Relaxed structures: P21/c Pd7Se2(10-1) on P-6m2 WC(10-11)

2 cells of Pd7Se2(10-1) on 10 of WC(10-11), with [010] along [5-72-3]; the film is strained by +1.2% and −4.9% in the plane and +2.5% along its normal. The learned potential PET-MAD placed the film on the substrate, for up to three pairs of terminations. DFT then relaxed up to 6 Å on each side of the interface, with the rest of the substrate held and the rest of the film rigid, and the same atoms of each slab alone.

The interface (70 C, 70 Pd, 20 Se and 70 W atoms), relaxed in r2SCAN+rVV10:
230
Lattice="10.1672 3.7887 0 1.4525 11.366 0 0 0 38.4" pbc="T T F"
C 2.902 2.945 6.779
C 5.807 2.945 6.779
C 1.45 6.734 6.779
C 4.355 6.734 6.779
C 7.26 6.734 6.779
C 10.165 6.734 6.779
C 2.902 10.522 6.779
C 5.807 10.522 6.779
C 8.712 10.522 6.779
C 10.165 14.311 6.779
W 1.454 1.397 7.065
W 2.907 5.185 7.065
W 5.812 5.185 7.065
W 8.717 5.185 7.065
W 1.455 8.974 7.065
W 4.359 8.974 7.065
W 7.264 8.974 7.065
W 10.169 8.974 7.065
W 5.812 12.763 7.065
W 8.717 12.763 7.065
C 1.452 4.646 8.622
C 4.357 4.646 8.622
C 7.262 4.646 8.622
C 10.167 4.646 8.622
C 2.904 8.435 8.622
C 5.809 8.435 8.622
C 8.714 8.435 8.622
C 4.357 12.224 8.622
C 7.262 12.224 8.622
C 10.167 12.224 8.622
W 2.904 3.023 8.914
W 5.809 3.023 8.914
W 1.452 6.812 8.914
W 4.357 6.812 8.914
W 7.261 6.812 8.914
W 10.166 6.812 8.914
W 2.904 10.601 8.914
W 5.809 10.601 8.914
W 8.714 10.601 8.914
W 10.166 14.389 8.914
C 1.451 2.513 10.517
C 4.356 2.513 10.517
C 2.904 6.301 10.517
C 5.808 6.301 10.517
C 8.713 6.301 10.517
C 1.451 10.09 10.517
C 4.356 10.09 10.517
C 7.261 10.09 10.517
C 10.166 10.09 10.517
C 8.713 13.879 10.517
W 1.453 4.69 10.821
W 4.357 4.69 10.821
W 7.262 4.69 10.821
W 10.167 4.69 10.821
W 2.905 8.479 10.821
W 5.81 8.479 10.821
W 8.715 8.479 10.821
W 4.357 12.268 10.821
W 7.262 12.268 10.821
W 10.167 12.268 10.821
C 2.905 4.182 12.4
C 5.81 4.182 12.4
C 8.715 4.182 12.4
C 1.453 7.971 12.4
C 4.357 7.971 12.4
C 7.262 7.971 12.4
C 10.167 7.971 12.4
C 2.905 11.759 12.4
C 5.81 11.759 12.4
C 8.715 11.759 12.4
W 1.453 2.566 12.714
W 4.357 2.566 12.714
W 2.905 6.355 12.714
W 5.81 6.355 12.714
W 8.715 6.355 12.714
W 1.453 10.143 12.714
W 4.357 10.143 12.714
W 7.262 10.143 12.714
W 10.167 10.143 12.714
W 8.715 13.932 12.714
C 2.912 2.061 14.272
C 7.261 5.849 14.283
C 10.167 5.85 14.265
C 1.454 5.854 14.285
C 4.358 5.857 14.29
C 2.905 9.634 14.293
C 5.81 9.64 14.291
C 8.712 9.641 14.289
C 7.27 13.428 14.292
C 10.168 13.424 14.29
W 2.911 4.243 14.583
W 5.814 4.236 14.59
W 8.714 4.229 14.584
W 1.453 8.025 14.602
W 4.355 8.03 14.601
W 7.259 8.03 14.593
W 10.165 8.031 14.583
W 2.909 11.807 14.581
W 5.818 11.811 14.59
W 8.716 11.811 14.597
C 1.458 3.732 16.136
C 7.27 3.734 16.187
C 4.376 3.751 16.164
C 2.901 7.528 16.214
C 5.801 7.539 16.182
C 8.705 7.526 16.171
C 1.461 11.311 16.166
C 4.359 11.317 16.162
C 7.267 11.312 16.197
C 10.162 11.312 16.195
W 2.922 2.116 16.438
W 10.165 5.891 16.42
W 1.453 5.899 16.483
W 4.362 5.914 16.489
W 7.263 5.903 16.462
W 2.904 9.697 16.504
W 5.805 9.706 16.495
W 8.703 9.688 16.494
W 7.286 13.476 16.494
W 10.172 13.484 16.49
C 1.454 1.63 17.892
C 2.889 5.376 18
C 5.85 5.405 18.03
C 8.719 5.395 17.952
C 10.167 9.146 17.993
C 1.453 9.184 18.041
C 7.257 9.171 18.043
C 8.729 12.97 17.978
C 4.359 1.625 18.051
C 4.335 9.2 18.052
W 0.024 0.092 18.32
W 1.42 3.717 18.273
W 4.377 3.81 18.285
W 8.732 7.53 18.318
W 5.764 7.621 18.318
W 4.397 11.417 18.314
W 10.192 11.377 18.347
W 7.263 3.798 18.374
W 2.895 7.567 18.406
W 7.301 11.367 18.391
Pd 6.942 6.01 19.972
Pd 3.424 2.149 20.118
Pd 2.772 4.868 20.105
Pd 10.164 9.106 20.094
Pd 1.206 9.433 20.13
Pd 7.327 8.823 20.239
Pd 4.168 9.29 20.235
Se 3.118 11.633 20.484
Pd 0.547 2.685 20.628
Pd 4.498 6.734 20.622
Pd 6.045 11.155 20.632
Pd 8.797 11.33 20.648
Pd 8.955 4.398 20.686
Pd 5.422 3.995 20.816
Se 8.868 13.869 20.769
Pd 1.78 7.095 21.119
Se 8.414 6.877 21.686
Se 3.277 3.81 22.173
Pd 7.116 12.979 22.278
Pd 2.083 10.955 22.471
Se 9.996 9.881 22.551
Se 4.751 8.059 22.659
Pd 6.447 6.002 23.006
Pd 7.348 10.275 22.976
Pd 2.568 1.604 23.058
Pd 7.538 3.53 23.125
Pd 1.069 3.988 23.093
Pd 3.646 5.917 23.411
Pd 2.389 8.367 23.376
Pd 9.521 12.096 23.477
Pd 4.504 10.286 23.561
Pd 9.481 5.513 23.656
Pd 8.658 8.124 23.801
Pd 4.619 3.364 24.09
Se 6.094 11.968 24.233
Se 11.018 13.857 24.276
Pd 1.122 6.379 24.693
Pd 6.147 8.301 24.714
Se 1.154 2.474 25.189
Se 6.333 4.494 25.238
Pd 2.722 11.284 25.594
Pd 7.806 13.178 25.594
Pd 2.723 4.396 25.806
Pd 7.807 6.29 25.806
Pd 3.583 8.664 25.765
Pd 8.667 10.558 25.765
Pd 3.341 1.728 26.142
Pd 8.425 3.623 26.142
Pd 4.89 6.268 26.114
Pd 9.973 8.162 26.114
Pd 5.899 10.569 26.313
Pd 10.983 12.463 26.313
Se 2.495 6.553 26.838
Se 7.579 8.448 26.838
Pd 4.998 3.81 27.242
Pd 10.082 5.704 27.242
Se 3.82 10.291 27.657
Se 8.904 12.185 27.657
Pd 5.425 8.236 28.046
Pd 10.509 10.131 28.046
Pd 1.685 3.982 28.347
Pd 6.768 5.877 28.347
Pd 1.428 10.705 28.296
Pd 6.512 12.599 28.296
Pd 2.2 1.227 28.548
Pd 7.284 3.121 28.548
Pd 2.598 8.273 28.544
Pd 7.681 10.167 28.544
Pd 3.988 5.951 29.077
Pd 9.072 7.845 29.077
Se 3.796 3.122 29.26
Se 8.88 5.016 29.26
Pd 5.172 10.535 29.689
Pd 10.256 12.43 29.689
Pd 0.573 2.214 30.538
Pd 5.656 4.108 30.538
Pd 1.588 6.584 30.629
Pd 6.671 8.478 30.629
Pd 2.695 10.961 30.747
Pd 7.779 12.855 30.747
Pd 3.814 8.398 30.905
Pd 8.897 10.292 30.905
Pd 3.465 1.5 31.083
Pd 8.549 3.395 31.083
Pd 2.65 4.15 31.1
Pd 7.733 6.044 31.1
Se 5.274 6.481 31.18
Se 10.357 8.375 31.18
Se 1.533 9.006 31.622
Se 6.617 10.9 31.622

The strained slab of P21/c Pd7Se2(10-1) alone (70 Pd and 20 Se atoms), relaxed in r2SCAN+rVV10:
90
Lattice="10.1672 3.7887 0 1.4525 11.366 0 0 0 25.6" pbc="T T F"
Pd 2.026 4.145 6.865
Pd 7.106 6.039 6.864
Se 3.686 11.425 7.245
Se 8.77 13.32 7.245
Pd 3.648 2.015 7.921
Pd 8.731 3.91 7.921
Pd 4.648 6.407 7.895
Pd 9.735 8.303 7.895
Pd 3.563 8.902 7.905
Pd 8.647 10.797 7.906
Pd 0.833 1.994 8.079
Pd 5.916 3.888 8.08
Pd 5.785 10.747 8.282
Pd 10.868 12.642 8.282
Pd 1.898 6.459 8.469
Pd 6.985 8.354 8.469
Se 3.567 4.355 8.602
Se 8.65 6.251 8.598
Pd 2.311 10.91 9.275
Pd 7.394 12.804 9.276
Se 4.935 7.98 9.757
Se 10.018 9.875 9.759
Pd 1.559 4.071 10.143
Pd 6.644 5.965 10.142
Pd 2.511 1.528 10.341
Pd 7.595 3.422 10.341
Pd 2.456 8.379 10.444
Pd 7.539 10.274 10.444
Pd 3.8 6.009 10.73
Pd 8.883 7.903 10.73
Pd 4.614 10.235 10.699
Pd 9.698 12.13 10.7
Pd 4.588 3.396 10.877
Pd 9.672 5.29 10.875
Se 6.141 12.131 11.283
Se 11.224 14.025 11.283
Pd 1.204 6.388 11.831
Pd 6.287 8.282 11.831
Se 1.253 2.577 12.255
Se 6.337 4.471 12.255
Pd 2.813 11.306 12.682
Pd 7.897 13.2 12.682
Pd 2.814 4.418 12.894
Pd 7.898 6.312 12.894
Pd 3.674 8.685 12.853
Pd 8.758 10.58 12.853
Pd 3.432 1.75 13.23
Pd 8.516 3.645 13.23
Pd 4.981 6.29 13.202
Pd 10.064 8.184 13.202
Pd 5.99 10.591 13.4
Pd 11.074 12.485 13.4
Se 2.586 6.575 13.926
Se 7.67 8.47 13.926
Pd 5.089 3.832 14.33
Pd 10.173 5.726 14.33
Se 3.911 10.313 14.745
Se 8.995 12.207 14.745
Pd 5.516 8.258 15.134
Pd 10.6 10.153 15.134
Pd 1.776 4.004 15.434
Pd 6.859 5.899 15.434
Pd 1.519 10.727 15.384
Pd 6.602 12.621 15.384
Pd 2.291 1.249 15.636
Pd 7.375 3.143 15.636
Pd 2.689 8.295 15.631
Pd 7.772 10.189 15.631
Pd 4.079 5.973 16.165
Pd 9.163 7.867 16.165
Se 3.887 3.144 16.348
Se 8.971 5.038 16.348
Pd 5.263 10.557 16.776
Pd 10.347 12.452 16.776
Pd 0.664 2.236 17.626
Pd 5.747 4.13 17.626
Pd 1.679 6.606 17.717
Pd 6.762 8.5 17.717
Pd 2.786 10.983 17.835
Pd 7.87 12.877 17.835
Pd 3.905 8.42 17.993
Pd 8.988 10.314 17.993
Pd 3.556 1.522 18.171
Pd 8.64 3.417 18.171
Pd 2.741 4.172 18.188
Pd 7.824 6.066 18.188
Se 5.365 6.503 18.268
Se 10.448 8.397 18.268
Se 1.624 9.028 18.71
Se 6.708 10.922 18.71

The interface (70 C, 70 Pd, 20 Se and 70 W atoms), relaxed in r2SCAN+rVV10:
230
Lattice="10.1672 3.7887 0 1.4525 11.366 0 0 0 38.4" pbc="T T F"
C 2.902 2.945 6.649
C 5.807 2.945 6.649
C 1.45 6.734 6.649
C 4.355 6.734 6.649
C 7.26 6.734 6.649
C 10.165 6.734 6.649
C 2.902 10.522 6.649
C 5.807 10.522 6.649
C 8.712 10.522 6.649
C 10.165 14.311 6.649
W 1.454 1.397 6.936
W 2.907 5.185 6.936
W 5.812 5.185 6.936
W 8.717 5.185 6.936
W 1.455 8.974 6.936
W 4.359 8.974 6.936
W 7.264 8.974 6.936
W 10.169 8.974 6.936
W 5.812 12.763 6.936
W 8.717 12.763 6.936
C 1.452 4.646 8.492
C 4.357 4.646 8.492
C 7.262 4.646 8.492
C 10.167 4.646 8.492
C 2.904 8.435 8.492
C 5.809 8.435 8.492
C 8.714 8.435 8.492
C 4.357 12.224 8.492
C 7.262 12.224 8.492
C 10.167 12.224 8.492
W 2.904 3.023 8.784
W 5.809 3.023 8.784
W 1.452 6.812 8.784
W 4.357 6.812 8.784
W 7.261 6.812 8.784
W 10.166 6.812 8.784
W 2.904 10.601 8.784
W 5.809 10.601 8.784
W 8.714 10.601 8.784
W 10.166 14.389 8.784
C 1.451 2.513 10.387
C 4.356 2.513 10.387
C 2.904 6.301 10.387
C 5.808 6.301 10.387
C 8.713 6.301 10.387
C 1.451 10.09 10.387
C 4.356 10.09 10.387
C 7.261 10.09 10.387
C 10.166 10.09 10.387
C 8.713 13.879 10.387
W 1.453 4.69 10.691
W 4.357 4.69 10.691
W 7.262 4.69 10.691
W 10.167 4.69 10.691
W 2.905 8.479 10.691
W 5.81 8.479 10.691
W 8.715 8.479 10.691
W 4.357 12.268 10.691
W 7.262 12.268 10.691
W 10.167 12.268 10.691
C 2.905 4.182 12.27
C 5.81 4.182 12.27
C 8.715 4.182 12.27
C 1.453 7.971 12.27
C 4.357 7.971 12.27
C 7.262 7.971 12.27
C 10.167 7.971 12.27
C 2.905 11.759 12.27
C 5.81 11.759 12.27
C 8.715 11.759 12.27
W 1.453 2.566 12.584
W 4.357 2.566 12.584
W 2.905 6.355 12.584
W 5.81 6.355 12.584
W 8.715 6.355 12.584
W 1.453 10.143 12.584
W 4.357 10.143 12.584
W 7.262 10.143 12.584
W 10.167 10.143 12.584
W 8.715 13.932 12.584
C 2.904 2.067 14.141
C 7.263 13.426 14.143
C 10.168 13.427 14.142
C 1.451 5.854 14.165
C 4.355 5.857 14.164
C 7.259 5.853 14.161
C 10.164 5.854 14.154
C 2.906 9.636 14.153
C 5.811 9.633 14.16
C 8.714 9.635 14.158
W 5.81 11.805 14.448
W 2.902 4.245 14.462
W 5.808 4.241 14.462
W 8.713 4.24 14.457
W 1.455 8.022 14.465
W 4.357 8.023 14.472
W 7.261 8.022 14.471
W 10.164 8.028 14.47
W 2.901 11.815 14.452
W 8.715 11.804 14.452
C 7.256 3.739 16.042
C 4.356 3.757 16.032
C 1.461 11.319 16.024
C 4.36 11.323 16.028
C 7.263 11.3 16.029
C 1.442 3.752 16.05
C 2.898 7.534 16.073
C 5.805 7.529 16.073
C 8.705 7.527 16.063
C 10.166 11.313 16.053
W 2.899 2.119 16.306
W 2.902 9.698 16.34
W 7.265 13.461 16.316
W 10.172 13.479 16.309
W 1.446 5.915 16.385
W 4.354 5.91 16.378
W 7.259 5.892 16.369
W 10.161 5.901 16.352
W 5.804 9.696 16.363
W 8.71 9.691 16.362
C 1.46 1.621 17.84
C 5.815 12.97 17.766
C 8.716 12.963 17.785
C 2.9 5.383 17.899
C 5.823 5.379 17.902
C 8.705 5.375 17.886
C 1.419 9.229 17.851
C 4.328 9.211 17.926
C 7.252 9.213 17.89
C 10.153 9.18 17.92
W 4.354 3.75 18.175
W 7.262 3.718 18.208
W 1.479 3.767 18.21
W 10.153 3.791 18.186
W 2.909 7.633 18.243
W 5.858 7.606 18.229
W 8.735 7.576 18.233
W 7.257 11.368 18.204
W 10.14 11.43 18.212
W 4.361 11.451 18.165
Pd 2.957 5.357 20.029
Pd 3.295 9.906 19.975
Pd 8.477 5.134 20.101
Pd 5.783 5.373 20.051
Pd 9.746 9.355 20.05
Pd 10.534 13.558 20.061
Pd 3.019 2.614 20.161
Se 5.642 2.739 20.281
Pd 0.412 3.02 20.47
Se 1.417 7.412 20.495
Pd 4.571 7.72 20.506
Pd 5.717 11.573 20.451
Pd 8.488 11.824 20.488
Pd 7.53 7.608 20.594
Se 0.505 0.437 20.757
Se 6.102 9.461 21.46
Pd 7.374 3.159 21.919
Pd 2.246 1.082 22.243
Se 4.289 5.806 22.168
Se 9.747 8.194 22.364
Pd 2.233 3.931 22.63
Pd 2.692 8.137 22.637
Pd 7.16 5.778 22.704
Pd 8.15 10.102 22.653
Pd 6.988 12.544 22.841
Pd 1.672 10.578 22.885
Pd 10.072 5.889 23.223
Pd 5.504 7.816 23.212
Pd 5.133 3.898 23.329
Pd 0.802 6.169 23.342
Pd 9.969 12.406 23.273
Pd 5.139 10.548 23.462
Se 3.511 2.178 23.914
Se 8.446 4.117 23.9
Pd 8.282 7.755 24.3
Pd 3.313 5.897 24.377
Se 3.21 9.698 24.764
Se 8.319 11.62 24.841
Pd 1.732 0.978 25.206
Pd 6.816 2.85 25.245
Pd 0.828 3.606 25.414
Pd 5.911 5.5 25.414
Pd 1.688 7.874 25.455
Pd 6.771 9.768 25.455
Pd 4.605 7.896 25.764
Pd 9.688 9.79 25.764
Pd 6.153 12.436 25.791
Pd 11.237 14.33 25.791
Pd 3.595 3.595 25.962
Pd 8.678 5.489 25.962
Se 1.925 5.63 26.386
Se 7.008 7.525 26.386
Pd 4.495 10.421 26.858
Pd 9.579 12.316 26.858
Se 0.555 2.003 27.353
Se 5.639 3.897 27.353
Pd 3.989 5.938 27.754
Pd 9.073 7.832 27.754
Pd 2.954 1.605 27.948
Pd 8.038 3.499 27.948
Pd 2.792 8.406 27.932
Pd 7.876 10.3 27.932
Pd 2.201 11.088 28.213
Pd 7.285 12.982 28.213
Pd 1.722 4.03 28.255
Pd 6.805 5.925 28.255
Pd 5.789 8.457 28.511
Pd 10.872 10.351 28.511
Se 5.72 11.111 28.902
Se 10.804 13.006 28.902
Pd 4.243 3.612 29.38
Pd 9.327 5.506 29.38
Se 4.06 7.38 29.971
Se 9.144 9.274 29.971
Pd 3.921 10.052 30.156
Pd 9.004 11.946 30.156
Pd 1.688 1.238 30.419
Pd 6.772 3.133 30.419
Pd 2.628 5.508 30.575
Pd 7.712 7.402 30.575
Pd 0.51 3.712 30.678
Pd 5.593 5.607 30.678
Pd 1.901 8.205 30.758
Pd 6.985 10.1 30.758
Pd 6.037 12.647 30.777
Pd 11.12 14.542 30.777
Se 2.858 3.127 31.379
Se 7.941 5.021 31.379
Pd 5.342 8.211 31.77
Pd 10.426 10.105 31.77

The strained slab of P21/c Pd7Se2(10-1) alone (70 Pd and 20 Se atoms), relaxed in r2SCAN+rVV10:
90
Lattice="10.1672 3.7887 0 1.4525 11.366 0 0 0 25.6" pbc="T T F"
Se 0.827 0.759 6.876
Se 5.912 2.65 6.877
Se 1.153 7.76 7.275
Se 6.229 9.651 7.274
Pd 0.86 3.342 7.428
Pd 5.944 5.235 7.425
Pd 4.7 7.757 7.46
Pd 9.791 9.653 7.457
Pd 6.03 12.046 7.604
Pd 11.113 13.943 7.603
Pd 3.778 3.365 7.806
Pd 8.86 5.259 7.805
Pd 3.825 10.288 7.845
Pd 8.912 12.182 7.846
Pd 2.488 5.772 7.98
Pd 7.568 7.665 7.975
Pd 2.162 1.411 8.841
Pd 7.245 3.305 8.842
Se 4.586 6.165 9.23
Se 9.662 8.063 9.229
Pd 2.51 8.227 9.393
Pd 7.594 10.119 9.388
Pd 1.968 3.917 9.982
Pd 7.053 5.812 9.982
Pd 1.982 10.824 9.971
Pd 7.067 12.715 9.971
Pd 4.894 3.954 10.231
Pd 9.978 5.852 10.229
Pd 5.608 8.175 10.175
Pd 10.691 10.069 10.175
Pd 4.97 10.821 10.416
Pd 10.054 12.716 10.416
Se 3.382 2.054 10.852
Se 8.466 3.949 10.852
Pd 3.208 5.965 11.245
Pd 8.291 7.859 11.247
Se 3.212 9.591 11.678
Se 8.296 11.487 11.681
Pd 1.636 0.966 12.231
Pd 6.72 2.86 12.231
Pd 0.753 3.566 12.365
Pd 5.836 5.46 12.365
Pd 1.613 7.833 12.406
Pd 6.696 9.728 12.406
Pd 4.53 7.856 12.715
Pd 9.613 9.75 12.715
Pd 6.078 12.396 12.742
Pd 11.162 14.29 12.742
Pd 3.52 3.555 12.913
Pd 8.603 5.449 12.913
Se 1.849 5.59 13.336
Se 6.933 7.484 13.336
Pd 4.42 10.381 13.808
Pd 9.504 12.275 13.808
Se 0.48 1.963 14.303
Se 5.564 3.857 14.303
Pd 3.914 5.897 14.705
Pd 8.998 7.792 14.705
Pd 2.879 1.564 14.899
Pd 7.963 3.459 14.899
Pd 2.717 8.366 14.883
Pd 7.801 10.26 14.883
Pd 1.646 3.99 15.206
Pd 6.73 5.884 15.206
Pd 2.126 11.048 15.164
Pd 7.21 12.942 15.164
Pd 5.714 8.416 15.462
Pd 10.797 10.311 15.462
Se 5.645 11.071 15.852
Se 10.729 12.966 15.852
Pd 4.168 3.572 16.331
Pd 9.252 5.466 16.331
Se 3.985 7.339 16.922
Se 9.069 9.234 16.922
Pd 3.846 10.012 17.107
Pd 8.929 11.906 17.107
Pd 1.613 1.198 17.369
Pd 6.697 3.092 17.369
Pd 2.553 5.468 17.525
Pd 7.637 7.362 17.525
Pd 5.518 5.566 17.629
Pd 10.602 7.461 17.629
Pd 1.826 8.165 17.708
Pd 6.91 10.059 17.708
Pd 5.962 12.607 17.727
Pd 11.045 14.502 17.727
Se 2.782 3.087 18.329
Se 7.866 4.981 18.329
Pd 5.267 8.171 18.721
Pd 10.351 10.065 18.721

The interface (70 C, 70 Pd, 20 Se and 70 W atoms), relaxed in r2SCAN+rVV10:
230
Lattice="10.1672 3.7887 0 1.4525 11.366 0 0 0 38.4" pbc="T T F"
C 2.902 2.945 6.748
C 5.807 2.945 6.748
C 1.45 6.734 6.748
C 4.355 6.734 6.748
C 7.26 6.734 6.748
C 10.165 6.734 6.748
C 2.902 10.522 6.748
C 5.807 10.522 6.748
C 8.712 10.522 6.748
C 10.165 14.311 6.748
W 1.454 1.397 7.034
W 2.907 5.185 7.034
W 5.812 5.185 7.034
W 8.717 5.185 7.034
W 1.455 8.974 7.034
W 4.359 8.974 7.034
W 7.264 8.974 7.034
W 10.169 8.974 7.034
W 5.812 12.763 7.034
W 8.717 12.763 7.034
C 1.452 4.646 8.591
C 4.357 4.646 8.591
C 7.262 4.646 8.591
C 10.167 4.646 8.591
C 2.904 8.435 8.591
C 5.809 8.435 8.591
C 8.714 8.435 8.591
C 4.357 12.224 8.591
C 7.262 12.224 8.591
C 10.167 12.224 8.591
W 2.904 3.023 8.883
W 5.809 3.023 8.883
W 1.452 6.812 8.883
W 4.357 6.812 8.883
W 7.261 6.812 8.883
W 10.166 6.812 8.883
W 2.904 10.601 8.883
W 5.809 10.601 8.883
W 8.714 10.601 8.883
W 10.166 14.389 8.883
C 1.451 2.513 10.486
C 4.356 2.513 10.486
C 2.904 6.301 10.486
C 5.808 6.301 10.486
C 8.713 6.301 10.486
C 1.451 10.09 10.486
C 4.356 10.09 10.486
C 7.261 10.09 10.486
C 10.166 10.09 10.486
C 8.713 13.879 10.486
W 1.453 4.69 10.79
W 4.357 4.69 10.79
W 7.262 4.69 10.79
W 10.167 4.69 10.79
W 2.905 8.479 10.79
W 5.81 8.479 10.79
W 8.715 8.479 10.79
W 4.357 12.268 10.79
W 7.262 12.268 10.79
W 10.167 12.268 10.79
C 2.905 4.182 12.369
C 5.81 4.182 12.369
C 8.715 4.182 12.369
C 1.453 7.971 12.369
C 4.357 7.971 12.369
C 7.262 7.971 12.369
C 10.167 7.971 12.369
C 2.905 11.759 12.369
C 5.81 11.759 12.369
C 8.715 11.759 12.369
W 1.453 2.566 12.683
W 4.357 2.566 12.683
W 2.905 6.355 12.683
W 5.81 6.355 12.683
W 8.715 6.355 12.683
W 1.453 10.143 12.683
W 4.357 10.143 12.683
W 7.262 10.143 12.683
W 10.167 10.143 12.683
W 8.715 13.932 12.683
C 7.265 5.847 14.248
C 10.175 5.855 14.249
C 10.169 13.427 14.24
C 2.907 2.061 14.259
C 1.452 5.858 14.259
C 4.355 5.852 14.25
C 2.91 9.637 14.261
C 5.81 9.635 14.258
C 8.714 9.64 14.251
C 7.26 13.422 14.251
W 8.721 4.237 14.547
W 2.905 4.234 14.563
W 5.81 4.228 14.555
W 1.457 8.026 14.564
W 4.357 8.023 14.569
W 7.262 8.02 14.563
W 10.17 8.03 14.56
W 2.912 11.81 14.56
W 5.809 11.805 14.563
W 8.712 11.81 14.556
C 4.358 3.744 16.141
C 7.264 3.73 16.126
C 1.464 3.76 16.144
C 5.812 7.51 16.143
C 8.717 7.535 16.139
C 1.474 11.326 16.127
C 7.256 11.305 16.144
C 10.164 11.326 16.141
C 2.894 7.531 16.155
C 4.364 11.315 16.162
W 4.354 5.883 16.434
W 7.276 5.876 16.434
W 10.188 5.912 16.432
W 8.708 9.692 16.447
W 7.26 13.478 16.443
W 10.174 13.497 16.407
W 2.916 2.119 16.459
W 1.45 5.907 16.469
W 2.905 9.698 16.478
W 5.804 9.673 16.474
C 5.823 5.352 17.924
C 8.74 5.395 17.91
C 8.726 12.978 17.888
C 1.47 1.651 17.962
C 2.926 5.421 17.992
C 1.426 9.216 18.011
C 4.36 9.157 18.041
C 7.256 9.158 17.962
C 10.143 9.192 17.99
C 5.821 12.972 17.962
W 0.021 0.073 18.281
W 7.337 3.746 18.315
W 1.4 3.804 18.324
W 4.379 3.804 18.335
W 5.812 7.472 18.295
W 2.919 7.568 18.327
W 8.736 7.566 18.312
W 4.372 11.385 18.332
W 7.249 11.364 18.31
W 10.157 11.459 18.276
Pd 10.618 13.521 19.984
Se 7.339 6.483 20.145
Pd 7.279 9.237 20.075
Pd 9.993 9.615 20.082
Pd 4.071 5.995 20.169
Pd 4.553 8.757 20.22
Se 5.881 2.94 20.255
Se 2.776 3.446 20.396
Pd 3.028 10.748 20.491
Pd 5.714 11.391 20.628
Pd 8.403 11.962 20.584
Pd 10.196 7.072 20.718
Pd 1.868 7.653 20.684
Se 9.945 4.691 20.844
Pd 7.622 4.171 21.462
Pd 2.388 1.623 21.918
Pd 1.733 5.142 21.896
Pd 6.008 6.997 22.058
Se 9.791 10.615 22.31
Se 4.969 9.219 22.608
Pd 7.381 9.753 22.649
Pd 10.135 13.157 22.603
Pd 7.265 13.485 22.618
Pd 1.873 11.29 22.983
Se 8.36 7.203 23.262
Se 3.535 5.223 23.448
Pd 5.562 11.577 23.588
Pd 0.636 2.922 23.713
Pd 1.66 7.363 23.657
Pd 5.861 4.716 23.835
Pd 3.603 2.896 24.131
Pd 8.57 4.877 24.189
Pd 4.413 7.291 24.228
Pd 9.563 9.057 24.276
Pd 8.617 11.686 24.416
Pd 3.53 9.858 24.491
Se 7.257 2.83 24.568
Se 1.991 1.106 24.654
Pd 1.926 4.933 25.244
Pd 6.964 6.874 25.24
Se 1.82 8.75 25.719
Se 6.904 10.645 25.719
Pd 1.713 11.394 26.123
Pd 6.797 13.288 26.123
Pd 4.484 4.542 26.293
Pd 9.567 6.436 26.293
Pd 5.344 8.81 26.334
Pd 10.427 10.704 26.334
Pd 3.177 6.938 26.643
Pd 8.261 8.832 26.643
Pd 4.726 11.477 26.67
Pd 9.809 13.372 26.67
Pd 2.196 2.636 26.798
Pd 7.279 4.53 26.798
Se 5.561 6.642 27.354
Se 10.644 8.536 27.354
Pd 3.064 9.389 27.776
Pd 8.148 11.283 27.776
Se 4.209 2.954 28.244
Se 9.293 4.848 28.244
Pd 2.646 4.97 28.538
Pd 7.729 6.865 28.538
Pd 1.577 0.635 28.744
Pd 6.66 2.529 28.744
Pd 1.263 7.357 28.881
Pd 6.346 9.251 28.881
Pd 5.861 12.044 29.048
Pd 10.944 13.938 29.048
Pd 0.42 3.024 29.086
Pd 5.503 4.919 29.086
Pd 4.036 7.251 29.596
Pd 9.12 9.146 29.596
Se 4.231 10.128 29.8
Se 9.315 12.022 29.8
Pd 2.838 2.693 30.289
Pd 7.922 4.588 30.289
Pd 1.361 4.818 30.955
Pd 6.444 6.712 30.955
Pd 0.372 0.562 31.126
Pd 5.456 2.456 31.126
Pd 2.371 9.151 31.064
Pd 7.455 11.046 31.064
Pd 4.2 4.847 31.339
Pd 9.284 6.742 31.339
Pd 4.623 11.747 31.526
Pd 9.707 13.641 31.526
Pd 5.373 9.075 31.637
Pd 10.457 10.97 31.637
Se 2.759 6.741 31.699
Se 7.842 8.635 31.699
